Relaxed structures from a DFT study of ZrCp(NMe2)3 adsorbed on hydroxylated bixbyite Y2O3(111), with 3.1 bridging OH per nm²

They can include metastable forms and reference structures, such as a clean host or a free molecule. Learned potentials proposed many of the starting structures, and made any amorphous part.

A slab (C11H35N3O78Y48Zr), relaxed in r2SCAN+rVV10 with the first 49 atoms held:
176
Lattice="14.9658 0 0 -7.4829 12.9608 0 0 0 35" pbc="T T F"
H -1.825 3.313 5.002
H 5.525 9.718 5.001
H -3.696 12.884 5
H 0.259 6.599 5.153
H -1.896 9.438 5.152
H 1.629 9.884 5.155
O -1.912 3.443 5.949
O 5.454 9.578 5.948
O -3.539 12.895 5.947
O 0.044 6.606 6.089
O -1.782 9.615 6.089
O 1.737 9.692 6.09
O 3.625 6.319 6.573
O -3.821 6.657 6.573
O 0.195 12.936 6.573
O 10.947 0.073 6.771
O 9.253 3.142 6.771
O 2.075 3.438 6.77
O 5.58 3.372 6.772
O 7.615 6.438 6.772
O 9.425 9.44 6.77
Y -1.958 5.545 7.085
Y 3.656 8.487 7.086
Y -1.699 11.879 7.085
Y 3.739 2.058 7.239
Y 7.326 2.067 7.162
Y 11.31 2.204 7.24
Y 9.509 5.306 7.162
Y 5.612 5.577 7.162
Y 7.397 8.688 7.24
Y 1.765 5.472 7.426
Y -0.001 8.637 7.362
Y -3.624 8.691 7.426
Y 1.857 11.748 7.427
Y 0.221 2.395 7.503
Y -5.519 11.567 7.505
Y 5.295 11.95 7.504
O 1.839 0.818 7.775
O 13.335 1.179 7.775
O 7.274 10.954 7.776
O 5.481 0.798 8.087
O 11.531 4.343 8.086
O -0.264 4.528 8.118
O 5.435 7.81 8.087
O 3.69 10.464 8.118
O -3.429 10.92 8.118
O -1.657 7.545 8.301
O 1.773 7.75 8.301
O -0.12 10.617 8.302
O 7.59 2.318 9.322
O 5.721 5.252 9.311
O 9.183 5.411 9.327
O 11.01 1.931 9.491
O 3.639 2.444 9.471
O 7.799 8.569 9.503
O 2.053 5.162 9.632
O 1.983 12.165 9.644
O 0.233 2.141 9.725
O -4.048 8.589 9.662
O -5.732 11.685 9.723
O 5.502 12.081 9.722
Y 2.103 0.943 10.106
Y 13.091 1.337 10.091
Y 7.255 10.663 10.095
Y 5.62 1.345 10.186
Y 10.989 4.2 10.211
Y 5.871 7.415 10.198
Y 0.016 4.317 10.305
Y -3.737 10.785 10.307
Y 3.722 10.807 10.304
Y 7.492 4.327 10.391
Y 9.128 1.223 10.519
Y 3.977 4.448 10.474
Y 1.89 7.3 10.525
Y 0.214 10.916 10.525
Y 9.361 7.27 10.579
Y -2.113 7.659 10.55
O -0.209 6.484 10.899
O 1.97 9.523 10.899
O -1.764 9.88 10.905
O 4.031 0.025 11.006
O 12.945 3.458 10.967
O 5.475 9.468 10.969
O 7.184 0.039 11.172
O 11.314 6.182 11.249
O 3.959 6.703 11.186
O 5.76 3.243 11.361
O 9.277 3.446 11.487
O 7.409 6.319 11.451
O 13.18 0.846 12.332
O 1.642 1.099 12.348
O 7.632 10.999 12.319
O 0.299 4.088 12.495
O -4.093 10.659 12.485
O 3.754 11.152 12.5
O 9.522 0.825 12.632
O 3.427 4.287 12.579
O 9.518 7.739 12.749
O 1.662 7.469 12.835
O 0.174 10.62 12.837
O -1.804 7.787 12.891
Y -1.742 3.121 13.147
Y -0.159 6.216 13.122
Y 2.169 9.67 13.146
Y -2.005 10.003 13.149
Y 5.592 9.884 13.153
Y -3.881 12.896 13.203
Y 7.484 12.951 13.279
Y 3.655 6.442 13.408
Y 0.053 12.858 13.388
Y 5.412 3.322 13.504
Y 9.177 9.734 13.543
Y 11.325 0.131 13.57
Y 1.946 3.074 13.567
Y -3.628 6.622 13.594
O 7.268 2.112 13.747
Y 9.307 2.967 13.658
O -2.02 5.165 13.721
Y 7.613 6.602 13.678
O 5.69 5.477 13.95
O 4.011 8.584 13.87
O 7.221 8.705 13.934
O -1.976 12.123 13.875
O 3.797 1.956 14.095
O 11.375 2.307 14.085
O 9.374 5.247 14.421
O -0.051 2.028 14.551
O -3.727 8.938 14.632
O 5.741 11.901 14.552
O -5.713 11.954 14.56
O 1.825 5.226 14.673
O 2.046 11.858 14.667
H -0.304 2.04 15.478
H 5.842 11.667 15.478
H -5.574 12.144 15.491
H 1.742 5.357 15.621
H -3.522 9.006 15.567
H 1.977 11.713 15.615
H 11.565 3.832 15.837
H -1.884 4.674 15.838
H 6.875 2.328 15.899
H 8.09 8.93 15.947
H 9.147 1.105 15.952
H 5.986 7.746 16.142
H 9.627 8.048 16.064
N 8.787 3.176 16.203
H 6.866 4.062 16.221
N 11.418 5.915 16.248
N 7.893 6.856 16.221
H -1.864 7.189 16.35
C 12.115 4.631 16.352
C 7.358 3.114 16.492
C 8.606 8.104 16.461
C 9.417 1.941 16.624
H 10.505 2.029 16.608
Zr 9.355 5.268 16.554
H 5.986 6.038 16.57
C 6.526 6.975 16.71
C -2.757 6.912 16.939
H -3.331 7.822 17.129
H 12.287 4.342 17.397
H 8.679 8.375 17.523
H 9.105 1.619 17.63
H 7.154 2.925 17.556
H 6.481 7.25 17.774
H -2.39 6.556 17.914
C 9.101 4.071 18.948
H 7.007 4.829 18.853
C 8.067 5.028 18.896
H 8.973 3.002 18.958
C 10.328 4.75 19.018
C 10.053 6.14 19.037
C 8.663 6.301 18.986
H 8.135 7.238 19.026
H 11.298 4.289 19.118
H 10.776 6.934 19.136

A slab (C11H35N3O78Y48Zr), relaxed in r2SCAN+rVV10 with the first 49 atoms held:
176
Lattice="14.9658 0 0 -7.4829 12.9608 0 0 0 35" pbc="T T F"
H -1.825 3.313 5.002
H 5.525 9.718 5.001
H -3.696 12.884 5
H 0.259 6.599 5.153
H -1.896 9.438 5.152
H 1.629 9.884 5.155
O -1.912 3.443 5.949
O 5.454 9.578 5.948
O -3.539 12.895 5.947
O 0.044 6.606 6.089
O -1.782 9.615 6.089
O 1.737 9.692 6.09
O 3.625 6.319 6.573
O -3.821 6.657 6.573
O 0.195 12.936 6.573
O 10.947 0.073 6.771
O 9.253 3.142 6.771
O 2.075 3.438 6.77
O 5.58 3.372 6.772
O 7.615 6.438 6.772
O 9.425 9.44 6.77
Y -1.958 5.545 7.085
Y 3.656 8.487 7.086
Y -1.699 11.879 7.085
Y 3.739 2.058 7.239
Y 7.326 2.067 7.162
Y 11.31 2.204 7.24
Y 9.509 5.306 7.162
Y 5.612 5.577 7.162
Y 7.397 8.688 7.24
Y 1.765 5.472 7.426
Y -0.001 8.637 7.362
Y -3.624 8.691 7.426
Y 1.857 11.748 7.427
Y 0.221 2.395 7.503
Y -5.519 11.567 7.505
Y 5.295 11.95 7.504
O 1.839 0.818 7.775
O 13.335 1.179 7.775
O 7.274 10.954 7.776
O 5.481 0.798 8.087
O 11.531 4.343 8.086
O -0.264 4.528 8.118
O 5.435 7.81 8.087
O 3.69 10.464 8.118
O -3.429 10.92 8.118
O -1.657 7.545 8.301
O 1.773 7.75 8.301
O -0.12 10.617 8.302
O 7.573 2.311 9.309
O 5.7 5.242 9.309
O 9.175 5.398 9.309
O 11.023 1.929 9.478
O 3.644 2.445 9.477
O 7.78 8.577 9.478
O 2.046 5.159 9.644
O -4.037 8.605 9.645
O 1.989 12.149 9.645
O 0.23 2.149 9.731
O -5.736 11.683 9.732
O 5.504 12.081 9.732
Y 2.104 0.946 10.108
Y 13.091 1.345 10.108
Y 7.251 10.66 10.109
Y 5.617 1.341 10.19
Y 10.993 4.19 10.189
Y 5.837 7.421 10.19
Y 0.006 4.321 10.322
Y -3.742 10.791 10.323
Y 3.735 10.801 10.323
Y 7.482 4.317 10.355
Y 9.131 1.213 10.493
Y 3.97 4.441 10.493
Y 1.876 7.293 10.537
Y 9.346 7.297 10.493
Y -2.104 7.684 10.537
Y 0.225 10.935 10.538
O -0.224 6.488 10.912
O 1.973 9.519 10.913
O -1.752 9.906 10.913
O 4.028 0.017 11.006
O 12.934 3.476 11.005
O 5.485 9.459 11.007
O 7.185 0.06 11.195
O 11.318 6.189 11.195
O 3.943 6.703 11.195
O 5.786 3.231 11.393
O 9.271 3.391 11.392
O 7.39 6.329 11.393
O 13.169 0.869 12.333
O 1.653 1.116 12.333
O 7.624 10.966 12.334
O 0.274 4.125 12.53
O -4.048 10.657 12.531
O 3.771 11.132 12.532
O 9.536 0.825 12.593
O 3.431 4.285 12.593
O 9.479 7.843 12.593
O 1.64 7.462 12.861
O -1.839 7.804 12.861
O 0.197 10.646 12.862
Y -0.208 6.239 13.15
Y 2.18 9.658 13.15
Y -1.751 3.152 13.215
Y 5.625 9.865 13.216
Y -1.976 10.016 13.151
Y -3.877 12.897 13.215
Y 7.482 12.959 13.263
Y 3.652 6.431 13.429
Y -3.738 6.578 13.429
Y 0.084 12.905 13.43
Y 9.352 3.05 13.54
Y 5.449 3.332 13.54
Y 7.645 6.571 13.541
Y 11.332 0.139 13.575
Y 1.937 3.072 13.575
Y 9.176 9.742 13.575
O 7.345 2.191 13.932
O -2.062 5.194 13.892
O 9.392 5.263 13.932
O 5.709 5.499 13.932
O 4.013 8.574 13.891
O -1.953 12.145 13.891
O 3.817 1.965 14.096
O 11.352 2.321 14.095
O 7.277 8.668 14.097
O -0.06 2.019 14.535
O 5.762 11.896 14.538
O -5.704 12 14.537
O 1.881 5.206 14.712
O -3.912 8.726 14.711
O 2.03 11.985 14.713
H -0.322 1.866 15.464
H 6.024 11.755 15.468
H -5.713 12.299 15.466
H 1.777 5.333 15.659
H -3.753 8.75 15.659
H 1.971 11.832 15.659
H 3.173 1.386 16.211
H 12.153 2.039 16.214
H 7.113 9.53 16.21
H 12.336 0.377 16.768
H 1.653 2.075 16.771
H -1.085 3.699 16.831
H 4.819 10.2 16.822
H 8.468 10.503 16.774
H -3.805 11.946 16.796
C 12.51 1.42 17.049
C 2.466 1.398 17.052
C 7.477 10.133 17.054
N 1.943 0.067 17.344
N 13.927 1.644 17.324
N 6.578 11.247 17.351
C -0.82 3.039 17.669
C 5.258 10.735 17.677
C -4.449 12.126 17.67
H 11.885 1.647 17.929
H 2.985 1.828 17.924
H 0.227 3.222 17.921
H 7.593 9.463 17.921
H -4.827 11.16 18.016
H 4.579 11.546 17.951
Zr 0.001 0.01 18.093
H -1.433 3.344 18.532
H 5.296 10.026 18.518
H -3.807 12.539 18.462
C 14.019 0.818 20.327
C 0.418 1.192 20.319
H 13.177 1.493 20.301
H 0.8 2.203 20.292
C 1.196 0.012 20.354
H 8.08 10.826 20.39
H 5.571 11.775 20.366
C 7.798 11.869 20.37
C 6.472 12.37 20.356
H -5.209 12.925 20.356
